Relaxed structures: Fm-3m SrCl2(110) on I-42d CuInS2(101)

3 cells of SrCl2(110) on 3 of CuInS2(101), with [001] along [11-1]; the film is strained by +2.1% and −2.7% in the plane and −0.2% along its normal. The learned potential PET-MAD placed the film on the substrate, for up to three pairs of terminations. DFT then relaxed up to 6 Å on each side of the interface, with the rest of the substrate held and the rest of the film rigid, and the same atoms of each slab alone.

The interface (48 Cl, 30 Cu, 30 In, 60 S and 24 Sr atoms), relaxed in r2SCAN+rVV10:
192
Lattice="-2.7485 6.1944 0 -13.7427 -6.1944 0 0 0 57.6" pbc="T T F"
S -12.278 -4.136 7.26
S -9.529 2.058 7.26
S -4.032 2.058 7.26
Cu -13.749 -5.532 7.897
Cu -11 0.662 7.897
Cu -5.503 0.662 7.897
Cu -13.433 -2.775 8.548
Cu -7.936 -2.775 8.548
Cu -5.187 3.42 8.548
S -12.501 -0.626 8.727
S -7.004 -0.626 8.727
S -1.507 -0.626 8.727
In -11.098 -4.754 9.308
In -8.35 1.441 9.308
In -2.853 1.441 9.308
S -15.016 -2.957 10.092
S -9.519 -2.957 10.092
S -6.77 3.237 10.092
In -10.993 -1.04 10.676
In -5.496 -1.04 10.676
In -2.747 5.154 10.676
S -12.349 -5.336 11.415
S -9.6 0.859 11.415
S -4.103 0.859 11.415
Cu -13.73 -3.565 11.898
Cu -8.233 -3.566 11.898
Cu -5.484 2.629 11.898
S -12.528 -1.709 12.51
S -7.031 -1.709 12.51
S -4.282 4.486 12.51
Cu -13.743 0.145 13.126
Cu -8.246 0.145 13.126
Cu -2.749 0.145 13.126
S -9.62 -4.267 13.598
S -6.871 1.927 13.598
S -1.374 1.927 13.598
In -10.994 -2.343 14.357
In -5.497 -2.343 14.357
In -2.749 3.852 14.357
S -14.957 -0.489 14.973
S -9.46 -0.489 14.973
S -3.963 -0.489 14.973
In -13.743 -4.83 15.589
In -10.994 1.364 15.589
In -5.497 1.364 15.589
S -12.368 -2.906 16.348
S -6.871 -2.906 16.348
S -4.123 3.289 16.348
Cu -13.743 -1.123 16.82
Cu -8.246 -1.123 16.82
Cu -2.748 -1.123 16.82
S -12.528 0.73 17.436
S -7.031 0.73 17.436
S -1.534 0.73 17.436
Cu -10.994 -3.611 18.052
Cu -8.246 2.584 18.052
Cu -2.749 2.584 18.052
S -15.117 -1.828 18.525
S -9.62 -1.828 18.525
S -4.123 -1.828 18.525
In -13.743 -6.098 19.283
In -10.994 0.097 19.283
In -5.497 0.096 19.283
S -12.209 -4.244 19.899
S -9.46 1.95 19.899
S -3.963 1.95 19.899
In -13.743 -2.391 20.515
In -8.246 -2.391 20.515
In -5.497 3.803 20.515
S -12.368 -0.467 21.274
S -6.871 -0.467 21.274
S -1.374 -0.467 21.274
Cu -10.994 -4.878 21.747
Cu -8.246 1.316 21.747
Cu -2.749 1.316 21.747
S -9.78 -3.025 22.362
S -7.031 3.17 22.362
S -1.534 3.17 22.362
Cu -10.994 -1.171 22.978
Cu -5.497 -1.171 22.978
Cu -2.749 5.023 22.978
S -15.117 0.611 23.451
S -9.62 0.611 23.451
S -4.123 0.611 23.451
In -13.743 -3.659 24.21
In -8.246 -3.659 24.21
In -5.497 2.536 24.21
S -12.209 -1.805 24.826
S -6.712 -1.805 24.826
S -3.963 4.389 24.826
In -13.743 0.048 25.441
In -8.246 0.048 25.441
In -2.749 0.048 25.441
S -9.616 -4.228 26.213
S -6.846 1.947 26.206
S -1.394 1.978 26.19
Cu -5.489 -2.468 26.668
Cu -10.992 -2.436 26.682
Cu -2.714 3.798 26.663
S -9.723 -0.618 27.307
S -4.254 -0.615 27.282
S -15.313 -0.512 27.302
Cu -11.054 1.166 27.948
Cu -5.497 1.219 27.924
Cu -13.861 -4.931 27.984
S -12.601 -3.001 28.26
S -4.116 3.03 28.311
S -9.573 2.91 28.371
In -8.068 -1.256 29.093
In -2.653 -1.169 29.089
In -13.856 -1.055 29.258
S -6.499 0.465 29.839
S -12.296 0.773 29.833
In -10.93 -3.405 29.943
S -1.217 0.684 29.922
In -8.039 2.319 30.209
In -2.762 2.57 30.302
S -9.65 -1.599 30.897
S -6.528 4.03 30.993
S -15.222 -1.773 31.171
Cl -12.156 -3.269 32.246
Cl -9.187 1.845 32.422
Cl -3.816 1.9 32.545
Sr -13.435 -5.725 32.934
Sr -9.162 -3.499 33.133
Cl -13.281 0.128 33.19
Sr -4.723 -0.8 33.27
Cl -7.466 -1.129 33.532
Cl -4.682 5.225 33.802
Cl -14.41 -3.901 35.214
Cl -10.058 -1.934 35.44
Cl -7.022 3.422 35.377
Sr -8.299 0.768 35.511
Sr -3.687 3.025 35.456
Sr -12.866 -1.301 35.577
Cl -15.699 -0.797 35.621
Cl -11.143 1.279 35.591
Cl -5.301 0.604 35.704
Sr -13.784 -5.381 37.956
Sr -9.203 -3.316 37.956
Cl -12.18 -2.811 37.957
Sr -4.622 -1.252 37.956
Cl -7.599 -0.746 37.957
Cl -13.557 0.308 37.956
Cl -3.018 1.319 37.957
Cl -8.976 2.373 37.956
Cl -4.395 4.437 37.956
Cl -14.473 -3.822 40.414
Cl -9.892 -1.757 40.414
Sr -12.868 -1.252 40.414
Cl -15.844 -0.746 40.414
Cl -5.311 0.308 40.414
Sr -8.287 0.813 40.414
Cl -11.263 1.319 40.414
Sr -3.706 2.878 40.414
Cl -6.682 3.384 40.414
Sr -13.784 -5.381 42.871
Sr -9.203 -3.316 42.871
Cl -12.18 -2.811 42.871
Sr -4.622 -1.252 42.871
Cl -7.599 -0.746 42.871
Cl -13.557 0.308 42.871
Cl -3.018 1.319 42.871
Cl -8.976 2.373 42.871
Cl -4.395 4.437 42.871
Cl -14.473 -3.822 45.328
Cl -9.892 -1.757 45.328
Sr -12.868 -1.252 45.328
Cl -15.844 -0.746 45.329
Cl -5.311 0.308 45.328
Sr -8.287 0.813 45.328
Cl -11.263 1.319 45.329
Sr -3.706 2.878 45.328
Cl -6.682 3.384 45.329
Cl -12.172 -2.829 47.745
Cl -7.591 -0.764 47.745
Cl -13.568 0.332 47.741
Cl -3.01 1.301 47.745
Cl -8.987 2.397 47.741
Cl -4.406 4.462 47.741
Sr -13.785 -5.378 47.88
Sr -9.204 -3.313 47.88
Sr -4.623 -1.248 47.88
Sr -12.874 -1.249 50.016
Sr -8.293 0.816 50.016
Sr -3.712 2.881 50.016
Cl -14.487 -3.789 50.302
Cl -9.906 -1.724 50.302
Cl -15.838 -0.765 50.304
Cl -5.325 0.34 50.302
Cl -11.257 1.3 50.304
Cl -6.676 3.364 50.304

The strained slab of Fm-3m SrCl2(110) alone (48 Cl and 24 Sr atoms), relaxed in r2SCAN+rVV10:
72
Lattice="-2.7485 6.1944 0 -13.7427 -6.1944 0 0 0 30.72" pbc="T T F"
Cl -12.165 -2.832 6.699
Cl -7.584 -0.767 6.699
Cl -13.567 0.344 6.701
Cl -3.003 1.297 6.699
Cl -8.986 2.409 6.701
Cl -4.405 4.474 6.701
Sr -13.784 -5.377 6.987
Sr -9.203 -3.313 6.987
Sr -4.622 -1.248 6.987
Sr -12.864 -1.248 9.119
Sr -8.283 0.817 9.119
Sr -3.702 2.881 9.119
Cl -14.479 -3.798 9.257
Cl -9.898 -1.733 9.257
Cl -15.832 -0.764 9.254
Cl -5.317 0.331 9.257
Cl -11.251 1.3 9.254
Cl -6.67 3.365 9.254
Sr -13.779 -5.382 11.674
Sr -9.198 -3.317 11.674
Cl -12.174 -2.811 11.674
Sr -4.617 -1.252 11.674
Cl -7.593 -0.746 11.674
Cl -13.551 0.307 11.674
Cl -3.013 1.318 11.674
Cl -8.97 2.372 11.674
Cl -4.39 4.437 11.674
Cl -14.468 -3.822 14.131
Cl -9.887 -1.757 14.131
Sr -12.862 -1.252 14.131
Cl -15.839 -0.746 14.131
Cl -5.306 0.307 14.131
Sr -8.282 0.813 14.131
Cl -11.258 1.318 14.131
Sr -3.701 2.877 14.131
Cl -6.677 3.383 14.131
Sr -13.779 -5.382 16.588
Sr -9.198 -3.317 16.588
Cl -12.174 -2.811 16.589
Sr -4.617 -1.252 16.588
Cl -7.593 -0.746 16.589
Cl -13.551 0.307 16.588
Cl -3.013 1.318 16.589
Cl -8.97 2.372 16.588
Cl -4.39 4.437 16.588
Cl -14.468 -3.822 19.046
Cl -9.887 -1.757 19.046
Sr -12.862 -1.252 19.046
Cl -15.839 -0.746 19.046
Cl -5.306 0.307 19.046
Sr -8.282 0.813 19.046
Cl -11.258 1.318 19.046
Sr -3.701 2.877 19.046
Cl -6.677 3.383 19.046
Cl -12.166 -2.829 21.462
Cl -7.586 -0.765 21.462
Cl -13.562 0.331 21.459
Cl -3.005 1.3 21.462
Cl -8.981 2.396 21.459
Cl -4.401 4.461 21.459
Sr -13.78 -5.378 21.597
Sr -9.199 -3.314 21.597
Sr -4.618 -1.249 21.597
Sr -12.869 -1.249 23.733
Sr -8.288 0.815 23.733
Sr -3.707 2.88 23.733
Cl -14.481 -3.79 24.02
Cl -9.9 -1.725 24.02
Cl -15.833 -0.766 24.021
Cl -5.32 0.34 24.02
Cl -11.252 1.299 24.021
Cl -6.671 3.364 24.021

The interface (48 Cl, 30 Cu, 30 In, 60 S and 24 Sr atoms), relaxed in r2SCAN+rVV10:
192
Lattice="-2.7485 6.1944 0 -13.7427 -6.1944 0 0 0 57.6" pbc="T T F"
S -12.39 -0.529 7.135
S -6.893 -0.529 7.135
S -1.396 -0.528 7.135
S -14.881 -2.906 8.336
S -9.383 -2.906 8.336
S -6.635 3.288 8.336
In -13.353 1.217 8.42
In -7.856 1.217 8.42
In -2.358 1.217 8.42
In -10.977 -1.175 9
In -5.48 -1.175 9
In -2.731 5.019 9
S -12.477 -5.368 9.917
S -9.729 0.827 9.917
S -4.232 0.827 9.917
Cu -13.845 -3.522 10.275
Cu -8.348 -3.522 10.275
Cu -5.6 2.672 10.275
S -12.506 -1.733 10.919
S -7.009 -1.733 10.919
S -4.26 4.461 10.919
Cu -13.725 0.115 11.521
Cu -8.227 0.115 11.521
Cu -2.73 0.115 11.521
S -9.634 -4.272 12.031
S -6.885 1.922 12.031
S -1.388 1.922 12.031
In -10.994 -2.343 12.779
In -5.497 -2.343 12.779
In -2.749 3.852 12.779
S -14.957 -0.489 13.395
S -9.46 -0.489 13.395
S -3.963 -0.489 13.395
In -13.743 -4.83 14.011
In -10.994 1.364 14.011
In -5.497 1.364 14.011
S -12.368 -2.906 14.769
S -6.871 -2.906 14.769
S -4.123 3.289 14.769
Cu -13.743 -1.123 15.242
Cu -8.246 -1.123 15.242
Cu -2.748 -1.123 15.242
S -12.528 0.73 15.858
S -7.031 0.73 15.858
S -1.534 0.73 15.858
Cu -10.994 -3.611 16.474
Cu -8.246 2.584 16.474
Cu -2.749 2.584 16.474
S -15.117 -1.828 16.947
S -9.62 -1.828 16.947
S -4.123 -1.828 16.947
In -13.743 -6.098 17.705
In -10.994 0.097 17.705
In -5.497 0.096 17.705
S -12.209 -4.244 18.321
S -9.46 1.95 18.321
S -3.963 1.95 18.321
In -13.743 -2.391 18.937
In -8.246 -2.391 18.937
In -5.497 3.803 18.937
S -12.368 -0.467 19.696
S -6.871 -0.467 19.696
S -1.374 -0.467 19.696
Cu -10.994 -4.878 20.168
Cu -8.246 1.316 20.168
Cu -2.749 1.316 20.168
S -9.78 -3.025 20.784
S -7.031 3.17 20.784
S -1.534 3.17 20.784
Cu -10.994 -1.171 21.4
Cu -5.497 -1.171 21.4
Cu -2.749 5.023 21.4
S -15.117 0.611 21.873
S -9.62 0.611 21.873
S -4.123 0.611 21.873
In -13.743 -3.659 22.632
In -8.246 -3.659 22.632
In -5.497 2.536 22.632
S -12.209 -1.805 23.247
S -6.712 -1.805 23.247
S -3.963 4.389 23.247
In -13.743 0.048 23.863
In -8.246 0.048 23.863
In -2.749 0.048 23.863
S -9.62 -4.222 24.622
S -6.871 1.973 24.622
S -1.374 1.973 24.622
Cu -10.994 -2.439 25.095
Cu -5.497 -2.439 25.095
Cu -2.749 3.755 25.095
S -15.277 -0.586 25.711
S -9.78 -0.586 25.711
S -4.282 -0.586 25.711
Cu -13.728 -4.912 26.325
Cu -10.991 1.273 26.324
Cu -5.501 1.263 26.318
S -12.325 -3.16 26.833
S -9.601 3.033 26.815
S -4.15 3.064 26.763
In -8.236 -1.251 27.532
In -13.706 -1.222 27.517
In -2.789 -1.25 27.587
S -6.782 0.659 28.124
S -1.263 0.662 28.145
S -12.216 0.649 28.174
In -2.819 2.527 28.779
In -10.998 -3.706 28.905
In -8.349 2.452 28.904
S -15.213 -1.656 29.482
S -9.585 -1.753 29.562
S -4.206 -1.767 29.566
Cu -5.236 0.212 29.624
Cu -13.483 -5.708 29.736
Cu -10.657 0.242 29.695
Cu -13.782 -3.066 30.242
S -4.133 1.812 30.661
S -12.228 -4.347 30.942
S -9.572 1.755 30.89
Cu -5.862 3.126 30.944
Cu -8.488 -3.048 31.009
Cl -9.628 -2.689 32.976
Cl -6.734 2.742 33.051
Cl -2.282 4.586 33.148
Cl -5.583 -0.432 33.2
Cl -11.471 0.149 33.296
Sr -8.462 0.061 33.257
Cl -0.972 1.481 33.283
Sr -13.172 -2.208 33.371
Sr -3.804 2.029 33.512
Cl -12.232 -3.674 35.632
Sr -4.839 -2.031 35.606
Sr -0.189 -0.07 35.624
Cl -9.09 1.595 35.616
Sr -12.056 1.973 35.593
Cl -7.821 -1.574 35.683
Cl -13.761 -0.579 35.725
Cl -3.172 0.412 35.779
Cl -4.599 3.612 35.758
Cl -10.048 -2.616 38.122
Sr -13.024 -2.11 38.122
Cl -5.467 -0.551 38.122
Sr -8.443 -0.045 38.122
Cl -11.419 0.46 38.123
Cl -0.886 1.514 38.122
Sr -3.862 2.019 38.122
Cl -6.838 2.525 38.123
Cl -2.258 4.59 38.123
Sr -9.359 -4.175 40.58
Cl -12.335 -3.669 40.58
Sr -4.778 -2.11 40.58
Cl -7.755 -1.604 40.58
Cl -13.713 -0.551 40.58
Sr -0.197 -0.045 40.58
Cl -3.174 0.46 40.58
Cl -9.132 1.514 40.58
Cl -4.551 3.579 40.58
Cl -10.048 -2.616 43.037
Sr -13.024 -2.11 43.037
Cl -5.467 -0.551 43.037
Sr -8.443 -0.045 43.037
Cl -11.419 0.46 43.037
Cl -0.886 1.514 43.037
Sr -3.862 2.019 43.037
Cl -6.838 2.525 43.037
Cl -2.258 4.59 43.037
Sr -9.359 -4.175 45.494
Cl -12.335 -3.669 45.495
Sr -4.778 -2.11 45.494
Cl -7.755 -1.604 45.495
Cl -13.713 -0.551 45.494
Sr -0.197 -0.045 45.494
Cl -3.174 0.46 45.495
Cl -9.132 1.514 45.494
Cl -4.551 3.579 45.494
Cl -10.059 -2.591 47.907
Cl -5.478 -0.527 47.907
Cl -11.412 0.442 47.911
Cl -0.897 1.538 47.907
Cl -6.831 2.507 47.911
Cl -2.25 4.572 47.911
Sr -13.025 -2.107 48.046
Sr -8.444 -0.042 48.046
Sr -3.863 2.023 48.046
Sr -9.365 -4.172 50.182
Sr -4.784 -2.107 50.182
Sr -0.203 -0.042 50.182
Cl -12.329 -3.688 50.47
Cl -7.749 -1.624 50.47
Cl -13.726 -0.518 50.468
Cl -3.168 0.441 50.47
Cl -9.146 1.547 50.468
Cl -4.565 3.611 50.468
